Relaxed structures from a DFT study of an adlayer of N(CH3)2 on Si-terminated PtSi(011) (axes b < a < c)

They can include metastable forms and reference structures, such as a clean host or a free molecule. Learned potentials proposed many of the starting structures, and made any amorphous part.

A slab (C16H48N8Pt48Si48), relaxed in rev-vdW-DF2 with the first 48 atoms held:
168
Lattice="13.2958 0 0 -5.9615 11.8844 0 0 0 25" pbc="T T F"
Si 6.135 1.099 6
Si 12.101 1.52 6
Si 1.321 4.07 6
Si 7.286 4.491 6
Si -3.494 7.041 6
Si 2.472 7.462 6
Si 4.988 10.012 6
Si -2.342 10.433 6
Pt 3.877 0.831 6.859
Pt 8.06 2.352 6.859
Pt -0.938 3.802 6.859
Pt 3.245 5.323 6.859
Pt 7.544 6.773 6.859
Pt -1.569 8.294 6.859
Pt 2.729 9.744 6.859
Pt 6.912 11.265 6.859
Pt 10.164 0.376 7.21
Pt 1.167 1.826 7.21
Pt 5.35 3.347 7.21
Pt 9.648 4.797 7.21
Pt 0.535 6.318 7.21
Pt 4.834 7.768 7.21
Pt -4.279 9.289 7.21
Pt 0.019 10.739 7.21
Si 7.906 0.108 8.069
Si 10.422 2.658 8.069
Si 3.091 3.079 8.069
Si 5.607 5.629 8.069
Si -1.723 6.051 8.069
Si 0.793 8.601 8.069
Si 6.758 9.022 8.069
Si -4.021 11.572 8.069
Si 4.608 0.151 9.099
Si 7.124 2.701 9.099
Si -0.206 3.122 9.099
Si 2.31 5.672 9.099
Si 8.275 6.093 9.099
Si -2.505 8.643 9.099
Si 3.461 9.065 9.099
Si 5.977 11.615 9.099
Pt 0.567 0.984 9.958
Pt 4.866 2.433 9.958
Pt 9.049 3.955 9.958
Pt 0.051 5.405 9.958
Pt 4.234 6.926 9.958
Pt 8.533 8.376 9.958
Pt -0.58 9.897 9.958
Pt 3.719 11.347 9.958
Pt 6.934 0.467 10.267
Pt 11.178 1.951 10.267
Pt 2.12 3.438 10.267
Pt 6.363 4.922 10.267
Pt -2.694 6.41 10.267
Pt 1.549 7.893 10.267
Pt 5.787 9.38 10.267
Pt -3.265 10.864 10.268
Si 2.852 1.295 11.076
Si 8.934 1.644 11.076
Si -1.963 4.266 11.076
Si 4.119 4.615 11.076
Si 6.519 7.237 11.076
Si -0.695 7.586 11.076
Si 1.704 10.208 11.076
Si 7.787 10.557 11.076
Si -0.45 1.197 12.287
Si 5.513 1.62 12.287
Si 8.031 4.169 12.287
Si 0.699 4.591 12.287
Si 3.217 7.14 12.287
Si 9.18 7.562 12.287
Si -1.597 10.111 12.287
Si 4.366 10.533 12.287
Pt 10.494 0.95 13.073
Pt 1.532 2.378 13.072
Pt 5.68 3.921 13.073
Pt 10.013 5.349 13.073
Pt 0.865 6.892 13.072
Pt 5.199 8.32 13.073
Pt -3.949 9.863 13.073
Pt 0.385 11.291 13.073
Pt 3.577 0.405 13.155
Pt 7.813 1.893 13.154
Pt -1.237 3.376 13.154
Pt 2.999 4.864 13.155
Pt 7.244 6.347 13.155
Pt -1.816 7.835 13.154
Pt 2.43 9.318 13.154
Pt 6.666 10.806 13.155
Si 1.321 0.149 14.125
Si 3.782 2.732 14.125
Si 9.802 3.12 14.125
Si -1.033 5.704 14.125
Si 4.988 6.091 14.126
Si 7.449 8.675 14.125
Si 0.174 9.062 14.125
Si 2.634 11.646 14.125
H -0.395 1.747 15.732
H 5.979 1.914 15.732
H 8.089 4.72 15.732
H 1.166 4.893 15.732
H 3.275 7.69 15.735
H -3.648 7.859 15.732
H -1.539 10.661 15.734
H 4.833 10.832 15.732
N 1.072 0.25 15.837
N 3.983 2.555 15.836
N 9.553 3.219 15.836
N -0.832 5.526 15.836
N 4.74 6.19 15.837
N 7.652 8.497 15.837
N -0.075 9.16 15.836
N 2.835 11.467 15.836
H 10.768 1.551 16.17
H 1.948 2.898 16.17
H 5.954 4.521 16.169
H -2.868 5.863 16.17
H 1.142 7.493 16.169
H 5.616 8.838 16.172
H -3.672 10.468 16.171
H 0.799 11.806 16.17
C 8.495 3.992 16.45
C 0.333 4.927 16.449
C 4 10.868 16.45
C 0.013 1.021 16.45
C 5.147 1.953 16.45
C 3.683 6.963 16.453
C 8.817 7.898 16.45
C -1.132 9.932 16.451
C 10.195 2.288 16.74
C 2.864 2.716 16.74
C 5.385 5.261 16.74
C -1.952 5.681 16.74
C 0.568 8.229 16.74
C 6.533 8.656 16.741
C -4.244 11.206 16.741
C 1.715 11.623 16.74
H 12.489 0.364 16.794
H 4.926 0.925 16.793
H 7.673 3.335 16.791
H 0.116 3.898 16.79
H 2.863 6.307 16.798
H 8.598 6.871 16.795
H -1.954 9.276 16.793
H 3.782 9.839 16.793
H 0.385 1.575 17.334
H 9.447 1.752 17.349
H 5.475 2.532 17.335
H 8.867 4.542 17.335
H -2.096 4.773 17.348
H 0.658 5.506 17.335
H 4.057 7.516 17.336
H -0.179 7.692 17.348
H -4.151 8.479 17.334
H -0.76 10.483 17.336
H 1.571 10.715 17.349
H 4.326 11.448 17.335
H 7.831 0.585 17.44
H 2.718 1.811 17.352
H 10.881 2.805 17.44
H 3.02 3.564 17.437
H 4.64 4.727 17.354
H 6.076 5.778 17.435
H -1.798 6.527 17.44
H 6.388 7.749 17.352
H 1.255 8.747 17.44
H 6.688 9.504 17.439
H -4.99 10.67 17.352
H -3.556 11.726 17.438

A slab (C16H48N8Pt48Si48), relaxed in rev-vdW-DF2 with the first 48 atoms held:
168
Lattice="13.2958 0 0 -5.9615 11.8844 0 0 0 25" pbc="T T F"
Si 6.135 1.099 6
Si 12.101 1.52 6
Si 1.321 4.07 6
Si 7.286 4.491 6
Si -3.494 7.041 6
Si 2.472 7.462 6
Si 4.988 10.012 6
Si -2.342 10.433 6
Pt 3.877 0.831 6.859
Pt 8.06 2.352 6.859
Pt -0.938 3.802 6.859
Pt 3.245 5.323 6.859
Pt 7.544 6.773 6.859
Pt -1.569 8.294 6.859
Pt 2.729 9.744 6.859
Pt 6.912 11.265 6.859
Pt 10.164 0.376 7.21
Pt 1.167 1.826 7.21
Pt 5.35 3.347 7.21
Pt 9.648 4.797 7.21
Pt 0.535 6.318 7.21
Pt 4.834 7.768 7.21
Pt -4.279 9.289 7.21
Pt 0.019 10.739 7.21
Si 7.906 0.108 8.069
Si 10.422 2.658 8.069
Si 3.091 3.079 8.069
Si 5.607 5.629 8.069
Si -1.723 6.051 8.069
Si 0.793 8.601 8.069
Si 6.758 9.022 8.069
Si -4.021 11.572 8.069
Si 4.608 0.151 9.099
Si 7.124 2.701 9.099
Si -0.206 3.122 9.099
Si 2.31 5.672 9.099
Si 8.275 6.093 9.099
Si -2.505 8.643 9.099
Si 3.461 9.065 9.099
Si 5.977 11.615 9.099
Pt 0.567 0.984 9.958
Pt 4.866 2.433 9.958
Pt 9.049 3.955 9.958
Pt 0.051 5.405 9.958
Pt 4.234 6.926 9.958
Pt 8.533 8.376 9.958
Pt -0.58 9.897 9.958
Pt 3.719 11.347 9.958
Pt 6.934 0.467 10.267
Pt 11.178 1.951 10.268
Pt 2.12 3.438 10.267
Pt 6.364 4.922 10.267
Pt -2.694 6.409 10.267
Pt 1.549 7.894 10.268
Pt 5.787 9.38 10.267
Pt -3.265 10.864 10.267
Si 2.852 1.295 11.076
Si 8.934 1.643 11.076
Si -1.963 4.266 11.076
Si 4.119 4.615 11.076
Si 6.519 7.237 11.076
Si -0.695 7.586 11.075
Si 1.704 10.208 11.076
Si 7.787 10.557 11.076
Si -0.45 1.197 12.287
Si 5.513 1.619 12.287
Si 8.031 4.168 12.287
Si 0.698 4.59 12.287
Si 3.217 7.139 12.287
Si 9.18 7.562 12.287
Si -1.597 10.11 12.287
Si 4.366 10.532 12.287
Pt 10.493 0.949 13.073
Pt 1.532 2.378 13.073
Pt 5.68 3.92 13.073
Pt 10.013 5.348 13.073
Pt 0.865 6.891 13.073
Pt 5.199 8.32 13.073
Pt -3.949 9.863 13.073
Pt 0.385 11.29 13.074
Pt 3.577 0.404 13.155
Pt 7.813 1.892 13.154
Pt -1.238 3.374 13.155
Pt 2.999 4.864 13.154
Pt 7.244 6.346 13.154
Pt -1.816 7.834 13.154
Pt 2.43 9.317 13.155
Pt 6.666 10.806 13.154
Si 1.321 0.148 14.126
Si 3.782 2.732 14.125
Si 9.803 3.119 14.126
Si -1.033 5.703 14.126
Si 4.988 6.09 14.125
Si 7.449 8.674 14.125
Si 0.174 9.06 14.126
Si 2.634 11.645 14.125
H -0.394 1.745 15.734
H 5.979 1.916 15.733
H 8.087 4.716 15.733
H 1.163 4.886 15.733
H 3.274 7.69 15.731
H -3.65 7.856 15.733
H -1.539 10.662 15.735
H 4.832 10.831 15.733
N 1.071 0.246 15.837
N 3.982 2.554 15.837
N 9.551 3.216 15.837
N -0.834 5.524 15.837
N 4.738 6.189 15.836
N 7.649 8.495 15.836
N -0.078 9.158 15.837
N 2.835 11.468 15.837
H 10.769 1.55 16.171
H 1.946 2.892 16.17
H 5.953 4.521 16.171
H -2.87 5.86 16.17
H 1.142 7.494 16.171
H 5.613 8.836 16.169
H -3.673 10.463 16.169
H 0.799 11.807 16.169
C 3.68 6.962 16.449
C 0.013 1.017 16.451
C 5.146 1.954 16.451
C 8.493 3.989 16.451
C 0.33 4.922 16.45
C 8.812 7.894 16.451
C -1.135 9.932 16.451
C 3.999 10.866 16.45
C 10.193 2.285 16.741
C 2.861 2.71 16.741
C 5.379 5.258 16.741
C -1.954 5.679 16.741
C 0.563 8.227 16.741
C 6.529 8.652 16.739
C -4.247 11.2 16.74
C 1.714 11.621 16.74
H 12.488 0.36 16.794
H 4.927 0.925 16.793
H 7.672 3.333 16.793
H 0.11 3.893 16.79
H 2.858 6.306 16.791
H 8.593 6.866 16.793
H -1.958 9.277 16.792
H 3.78 9.837 16.789
H 0.385 1.569 17.336
H 9.445 1.747 17.348
H 2.717 1.801 17.349
H 5.473 2.533 17.336
H 8.866 4.54 17.335
H 4.631 4.722 17.349
H -2.098 4.77 17.349
H 0.657 5.499 17.337
H 4.051 7.514 17.334
H -0.184 7.686 17.345
H 6.383 7.744 17.348
H -4.157 8.473 17.336
H -0.763 10.48 17.338
H -4.994 10.663 17.349
H 1.567 10.709 17.344
H 4.324 11.443 17.337
H 7.83 0.579 17.445
H 10.877 2.804 17.443
H 3.016 3.555 17.441
H 6.066 5.775 17.441
H -1.801 6.525 17.441
H 1.247 8.744 17.445
H 6.684 9.497 17.44
H -3.56 11.717 17.44

A slab (C16H48N8Pt48Si48), relaxed in rev-vdW-DF2 with the first 48 atoms held:
168
Lattice="13.2958 0 0 -5.9615 11.8844 0 0 0 25" pbc="T T F"
Si 6.135 1.099 6
Si 12.101 1.52 6
Si 1.321 4.07 6
Si 7.286 4.491 6
Si -3.494 7.041 6
Si 2.472 7.462 6
Si 4.988 10.012 6
Si -2.342 10.433 6
Pt 3.877 0.831 6.859
Pt 8.06 2.352 6.859
Pt -0.938 3.802 6.859
Pt 3.245 5.323 6.859
Pt 7.544 6.773 6.859
Pt -1.569 8.294 6.859
Pt 2.729 9.744 6.859
Pt 6.912 11.265 6.859
Pt 10.164 0.376 7.21
Pt 1.167 1.826 7.21
Pt 5.35 3.347 7.21
Pt 9.648 4.797 7.21
Pt 0.535 6.318 7.21
Pt 4.834 7.768 7.21
Pt -4.279 9.289 7.21
Pt 0.019 10.739 7.21
Si 7.906 0.108 8.069
Si 10.422 2.658 8.069
Si 3.091 3.079 8.069
Si 5.607 5.629 8.069
Si -1.723 6.051 8.069
Si 0.793 8.601 8.069
Si 6.758 9.022 8.069
Si -4.021 11.572 8.069
Si 4.608 0.151 9.099
Si 7.124 2.701 9.099
Si -0.206 3.122 9.099
Si 2.31 5.672 9.099
Si 8.275 6.093 9.099
Si -2.505 8.643 9.099
Si 3.461 9.065 9.099
Si 5.977 11.615 9.099
Pt 0.567 0.984 9.958
Pt 4.866 2.433 9.958
Pt 9.049 3.955 9.958
Pt 0.051 5.405 9.958
Pt 4.234 6.926 9.958
Pt 8.533 8.376 9.958
Pt -0.58 9.897 9.958
Pt 3.719 11.347 9.958
Pt 6.934 0.467 10.267
Pt 11.178 1.951 10.268
Pt 2.12 3.438 10.267
Pt 6.364 4.922 10.267
Pt -2.694 6.409 10.267
Pt 1.549 7.893 10.268
Pt 5.787 9.38 10.267
Pt -3.265 10.864 10.268
Si 2.852 1.294 11.076
Si 8.934 1.643 11.076
Si -1.963 4.265 11.076
Si 4.119 4.614 11.076
Si 6.519 7.237 11.076
Si -0.695 7.586 11.076
Si 1.704 10.208 11.076
Si 7.786 10.557 11.076
Si -0.45 1.196 12.287
Si 5.513 1.619 12.287
Si 8.031 4.168 12.287
Si 0.698 4.59 12.287
Si 3.217 7.139 12.287
Si 9.18 7.561 12.287
Si -1.597 10.11 12.287
Si 4.366 10.533 12.287
Pt 10.494 0.949 13.073
Pt 1.532 2.377 13.073
Pt 5.679 3.92 13.073
Pt 10.013 5.348 13.073
Pt 0.865 6.891 13.073
Pt 5.199 8.319 13.073
Pt -3.949 9.862 13.072
Pt 0.385 11.29 13.073
Pt 3.577 0.403 13.154
Pt 7.813 1.892 13.154
Pt -1.238 3.374 13.154
Pt 2.999 4.863 13.155
Pt 7.244 6.346 13.154
Pt -1.816 7.834 13.155
Pt 2.43 9.316 13.154
Pt 6.666 10.805 13.154
Si 1.321 0.147 14.125
Si 3.781 2.731 14.126
Si 9.802 3.118 14.125
Si -1.033 5.702 14.126
Si 4.988 6.09 14.125
Si 7.449 8.674 14.125
Si 0.174 9.06 14.126
Si 2.635 11.645 14.125
H -0.394 1.744 15.734
H 5.979 1.917 15.734
H 8.086 4.716 15.733
H 1.165 4.886 15.732
H 3.272 7.689 15.732
H -3.65 7.854 15.732
H -1.538 10.662 15.735
H 4.833 10.83 15.733
N 1.071 0.245 15.837
N 3.982 2.553 15.837
N 9.552 3.217 15.837
N -0.832 5.522 15.837
N 4.737 6.189 15.836
N 7.65 8.494 15.836
N -0.077 9.159 15.837
N 2.836 11.466 15.837
H 10.769 1.55 16.17
H 1.946 2.891 16.171
H 5.953 4.522 16.171
H -2.869 5.86 16.171
H 1.135 7.488 16.169
H 5.615 8.835 16.169
H -3.674 10.461 16.169
H 0.8 11.807 16.171
C 3.679 6.962 16.45
C 8.814 7.893 16.45
C 0.013 1.016 16.451
C 5.146 1.954 16.452
C 8.493 3.988 16.451
C 0.332 4.921 16.45
C -1.133 9.932 16.452
C 4 10.867 16.45
C 10.194 2.286 16.74
C 2.861 2.708 16.741
C 5.378 5.258 16.741
C -1.952 5.678 16.741
C 0.565 8.227 16.74
C 6.53 8.651 16.74
C -4.246 11.199 16.74
C 1.716 11.621 16.741
H 12.488 0.359 16.794
H 4.928 0.925 16.795
H 7.672 3.331 16.793
H 0.113 3.892 16.79
H 2.858 6.306 16.793
H 8.594 6.864 16.792
H -1.956 9.277 16.793
H 3.782 9.838 16.792
H 0.385 1.567 17.336
H 9.446 1.748 17.347
H 2.717 1.799 17.349
H 5.473 2.534 17.336
H 8.864 4.54 17.336
H 4.63 4.721 17.347
H -2.096 4.769 17.349
H 0.658 5.499 17.336
H 4.051 7.514 17.334
H 6.384 7.743 17.348
H -4.155 8.472 17.335
H -0.761 10.482 17.337
H 1.569 10.71 17.345
H 4.326 11.445 17.336
H 7.833 0.579 17.444
H 10.879 2.803 17.442
H 3.015 3.554 17.442
H 6.063 5.776 17.442
H -1.798 6.524 17.441
H -0.183 7.693 17.351
H 1.255 8.742 17.439
H 6.686 9.497 17.44
H -4.992 10.663 17.351
H -3.557 11.716 17.438

A slab (C18H54N9Pt48Si48), relaxed in rev-vdW-DF2 with the first 48 atoms held:
177
Lattice="13.2958 0 0 -5.9615 11.8844 0 0 0 25" pbc="T T F"
Si 6.135 1.099 6
Si 12.101 1.52 6
Si 1.321 4.07 6
Si 7.286 4.491 6
Si -3.494 7.041 6
Si 2.472 7.462 6
Si 4.988 10.012 6
Si -2.342 10.433 6
Pt 3.877 0.831 6.859
Pt 8.06 2.352 6.859
Pt -0.938 3.802 6.859
Pt 3.245 5.323 6.859
Pt 7.544 6.773 6.859
Pt -1.569 8.294 6.859
Pt 2.729 9.744 6.859
Pt 6.912 11.265 6.859
Pt 10.164 0.376 7.21
Pt 1.167 1.826 7.21
Pt 5.35 3.347 7.21
Pt 9.648 4.797 7.21
Pt 0.535 6.318 7.21
Pt 4.834 7.768 7.21
Pt -4.279 9.289 7.21
Pt 0.019 10.739 7.21
Si 7.906 0.108 8.069
Si 10.422 2.658 8.069
Si 3.091 3.079 8.069
Si 5.607 5.629 8.069
Si -1.723 6.051 8.069
Si 0.793 8.601 8.069
Si 6.758 9.022 8.069
Si -4.021 11.572 8.069
Si 4.608 0.151 9.099
Si 7.124 2.701 9.099
Si -0.206 3.122 9.099
Si 2.31 5.672 9.099
Si 8.275 6.093 9.099
Si -2.505 8.643 9.099
Si 3.461 9.065 9.099
Si 5.977 11.615 9.099
Pt 0.567 0.984 9.958
Pt 4.866 2.433 9.958
Pt 9.049 3.955 9.958
Pt 0.051 5.405 9.958
Pt 4.234 6.926 9.958
Pt 8.533 8.376 9.958
Pt -0.58 9.897 9.958
Pt 3.719 11.347 9.958
Pt 11.173 1.937 10.212
Pt 2.131 3.433 10.212
Pt 5.792 9.379 10.239
Pt 6.932 0.481 10.272
Pt 6.356 4.921 10.259
Pt -2.689 6.386 10.256
Pt 1.542 7.891 10.272
Pt -3.28 10.874 10.337
Si 6.513 7.238 11.038
Si 1.697 10.214 11.049
Si 8.956 1.635 11.079
Si -1.953 4.214 11.092
Si 4.111 4.601 11.078
Si -0.717 7.59 11.064
Si 7.747 10.672 11.076
Si 2.797 1.288 11.157
Si 5.449 1.591 12.315
Si 8.021 4.106 12.28
Si 0.654 4.596 12.282
Si 3.167 7.107 12.258
Si 9.154 7.531 12.283
Si -1.682 10.129 12.279
Si 4.32 10.539 12.268
Pt 1.534 2.456 12.911
Pt 10.021 5.304 13.025
Pt 5.125 8.255 13.02
Pt 0.33 11.278 13.003
Pt 5.663 3.873 13.067
Pt 7.2 6.281 13.079
Pt 0.831 6.897 13.072
Pt -1.85 7.823 13.144
Pt 2.399 9.319 13.133
Pt 6.569 10.656 13.074
Pt 10.559 0.917 13.157
Pt 7.829 1.83 13.167
Pt -1.238 3.315 13.222
Pt 2.991 4.868 13.159
Pt -4.013 9.839 13.171
Pt 3.487 0.438 13.333
Si -0.263 1.038 13.453
Si 9.765 3.074 14.13
Si -1.058 5.673 14.117
Si 4.952 6.055 14.107
Si 7.348 8.573 14.088
Si 0.126 9.063 14.069
Si 2.616 11.596 14.136
Si 3.7 2.751 14.192
Si -4.069 11.474 14.965
N 0.341 0.667 15.321
H 9.562 7.418 15.54
H -0.147 2.703 15.555
H 8.322 6.181 15.645
H 4.138 9.719 15.605
H 6.469 10.841 15.636
H 5.535 1.324 15.683
H 7.559 3.816 15.664
H 1.094 4.786 15.676
H 3.111 7.493 15.682
H 1.566 2.338 15.782
N -0.841 5.542 15.844
N 4.745 6.186 15.825
N 7.602 8.183 15.763
N -0.063 9.312 15.773
H -1.278 11.038 15.825
N 2.898 11.396 15.843
N 3.971 2.697 15.926
N 9.554 3.21 15.858
H -2.826 9.164 15.931
H 11.629 0.5 15.956
C 0.558 1.974 15.984
C 8.611 7.171 16.034
H 0.449 11.35 15.952
C 6.615 11.835 16.071
C -0.342 10.652 16.249
H 0.855 7.511 16.25
H 7.707 1.161 16.414
H 11.577 3.334 16.421
C 8.312 3.662 16.449
H 10.443 5.624 16.449
C 3.707 6.978 16.45
C 3.693 10.33 16.403
C 4.947 1.785 16.487
H 2.803 4.342 16.489
H 5.739 4.437 16.465
C 0.379 5.074 16.459
H 5.86 9.043 16.546
N -3.709 10.963 16.594
C 5.643 5.497 16.738
H 6.647 5.936 16.743
C 10.62 2.983 16.819
C -1.869 5.983 16.773
C 0.511 8.419 16.753
C 8.346 0.396 16.865
C 3.3 3.48 16.941
H -1.911 7.082 16.864
C 6.817 8.639 16.89
C -3.127 9.661 16.863
H 8.456 4.611 16.995
H 3.082 9.671 17.046
H 4.497 10.74 17.045
H 4.475 0.984 17.084
H 0.374 1.898 17.065
H 10.732 1.922 17.103
H 0.192 4.205 17.119
H 0.858 5.841 17.093
H 3.022 6.35 17.052
H 8.79 7.091 17.118
H 4.131 7.737 17.13
H 6.878 11.749 17.135
H 5.642 2.331 17.156
H 7.903 2.938 17.177
H 1.378 8.877 17.264
H -0.416 10.655 17.349
H 9.164 0.893 17.414
H -3.852 9.027 17.395
H 2.552 2.894 17.511
H -0.221 8.141 17.535
H 7.331 9.428 17.476
H -2.244 9.758 17.514
H 6.591 7.812 17.581
H 1.79 11.719 17.612
H 1.814 0.849 17.686
H 10.41 3.546 17.743
H 4.025 3.849 17.683
H -1.666 5.567 17.773
H 5.248 5.558 17.764
C -3.891 11.684 17.843
H -2.949 11.663 18.423
H -4.669 11.216 18.479

A slab (C18H54N9Pt48Si48), relaxed in rev-vdW-DF2 with the first 48 atoms held:
177
Lattice="13.2958 0 0 -5.9615 11.8844 0 0 0 25" pbc="T T F"
Si 6.135 1.099 6
Si 12.101 1.52 6
Si 1.321 4.07 6
Si 7.286 4.491 6
Si -3.494 7.041 6
Si 2.472 7.462 6
Si 4.988 10.012 6
Si -2.342 10.433 6
Pt 3.877 0.831 6.859
Pt 8.06 2.352 6.859
Pt -0.938 3.802 6.859
Pt 3.245 5.323 6.859
Pt 7.544 6.773 6.859
Pt -1.569 8.294 6.859
Pt 2.729 9.744 6.859
Pt 6.912 11.265 6.859
Pt 10.164 0.376 7.21
Pt 1.167 1.826 7.21
Pt 5.35 3.347 7.21
Pt 9.648 4.797 7.21
Pt 0.535 6.318 7.21
Pt 4.834 7.768 7.21
Pt -4.279 9.289 7.21
Pt 0.019 10.739 7.21
Si 7.906 0.108 8.069
Si 10.422 2.658 8.069
Si 3.091 3.079 8.069
Si 5.607 5.629 8.069
Si -1.723 6.051 8.069
Si 0.793 8.601 8.069
Si 6.758 9.022 8.069
Si -4.021 11.572 8.069
Si 4.608 0.151 9.099
Si 7.124 2.701 9.099
Si -0.206 3.122 9.099
Si 2.31 5.672 9.099
Si 8.275 6.093 9.099
Si -2.505 8.643 9.099
Si 3.461 9.065 9.099
Si 5.977 11.615 9.099
Pt 0.567 0.984 9.958
Pt 4.866 2.433 9.958
Pt 9.049 3.955 9.958
Pt 0.051 5.405 9.958
Pt 4.234 6.926 9.958
Pt 8.533 8.376 9.958
Pt -0.58 9.897 9.958
Pt 3.719 11.347 9.958
Pt 11.171 1.935 10.211
Pt 2.126 3.434 10.214
Pt 6.365 4.929 10.25
Pt 5.794 9.369 10.241
Pt 6.925 0.47 10.265
Pt -2.69 6.386 10.278
Pt 1.55 7.895 10.269
Pt -3.281 10.871 10.343
Si -0.706 7.593 11.042
Si 2.789 1.29 11.136
Si 8.952 1.628 11.068
Si -1.958 4.212 11.087
Si 4.11 4.613 11.052
Si 6.516 7.235 11.076
Si 1.692 10.215 11.071
Si 7.75 10.662 11.073
Si 5.462 1.586 12.3
Si 8.026 4.127 12.278
Si 0.649 4.571 12.259
Si 3.173 7.126 12.261
Si 9.144 7.543 12.293
Si -1.678 10.122 12.277
Si 4.293 10.522 12.288
Pt 1.544 2.451 12.924
Pt 5.668 3.899 12.993
Pt 0.822 6.859 13.037
Pt 5.134 8.26 13.048
Pt 7.823 1.833 13.134
Pt 2.984 4.878 13.127
Pt 10.017 5.305 13.074
Pt 7.219 6.309 13.15
Pt -1.849 7.815 13.104
Pt 6.557 10.661 13.055
Pt 0.321 11.279 13.054
Pt 10.531 0.903 13.197
Pt -1.236 3.287 13.191
Pt 2.355 9.299 13.164
Pt -4.022 9.836 13.225
Pt 3.499 0.42 13.283
Si -0.26 1.034 13.452
Si 3.722 2.756 14.113
Si 9.771 3.081 14.123
Si -1.049 5.651 14.107
Si 4.944 6.038 14.1
Si 0.096 9.022 14.093
Si 2.578 11.581 14.14
Si 7.351 8.604 14.156
Si -4.009 11.564 14.975
N 0.323 0.631 15.316
H 11.566 0.273 15.6
H 5.656 1.18 15.591
H 1.341 2.466 15.577
H 1.293 5.091 15.592
H 6.296 2.812 15.664
H 8.174 4.772 15.662
H 2.836 7.046 15.676
H 9.435 7.595 15.666
H 4.354 10.069 15.692
N 4.175 2.681 15.793
N 9.526 3.186 15.848
N -0.764 5.437 15.812
N 4.72 6.14 15.817
N -0.215 9.05 15.802
H -2.312 9.273 15.81
H 6.62 10.723 15.786
N 7.511 8.399 15.89
N 2.747 11.384 15.867
H -0.378 2.497 15.995
H -1.747 7.615 16.047
H -1.436 11.502 16.001
C 6.559 11.791 16
C 0.542 1.894 16.058
C 5.505 2.156 16.069
C -1.529 8.664 16.277
H 1.81 8.951 16.271
H 10.167 1.254 16.38
C 8.57 4.099 16.435
C 0.533 5.172 16.383
H -2.769 5.685 16.354
C 3.549 6.714 16.444
H 5.486 8.622 16.363
H 7.664 1.202 16.534
H 6.71 5.959 16.501
C 8.741 7.886 16.465
C 3.745 10.536 16.478
H 2.645 3.866 16.591
H 5.75 4.479 16.649
N -3.45 11.382 16.618
C 5.707 5.571 16.721
C 7.795 0.145 16.797
C 10.122 2.264 16.8
C -1.807 5.438 16.813
C 0.842 8.832 16.764
H 0.84 11.55 16.81
C 3.427 3.179 16.927
H 7.726 3.553 16.891
C 6.457 8.586 16.865
C -2.038 11.547 16.919
H 0.515 4.24 16.977
H 12.55 0.09 17.083
H 0.789 1.689 17.11
H 11.142 2.56 17.108
H 0.835 5.978 17.076
H 3.038 5.985 17.096
H 8.533 6.991 17.083
H 3.81 7.585 17.075
H -4.057 8.627 17.112
H 3.303 9.73 17.088
H 5.651 2.043 17.155
H 9.021 4.714 17.235
H 0.802 7.815 17.196
H 4.404 11.111 17.158
H -1.89 4.456 17.309
H 4.096 0.63 17.413
H -1.587 8.789 17.372
H 2.942 2.371 17.512
H 6.583 9.508 17.464
H 4.076 3.735 17.623
H -1.591 6.183 17.604
H 6.443 7.754 17.585
H 0.779 9.548 17.606
H -1.692 10.761 17.608
H 9.505 2.223 17.712
H -5.221 10.854 17.661
H 8.212 0.099 17.816
H 5.455 5.834 17.761
C -4.201 11.193 17.847
H 1.726 0.232 18.461
H -3.708 10.421 18.466
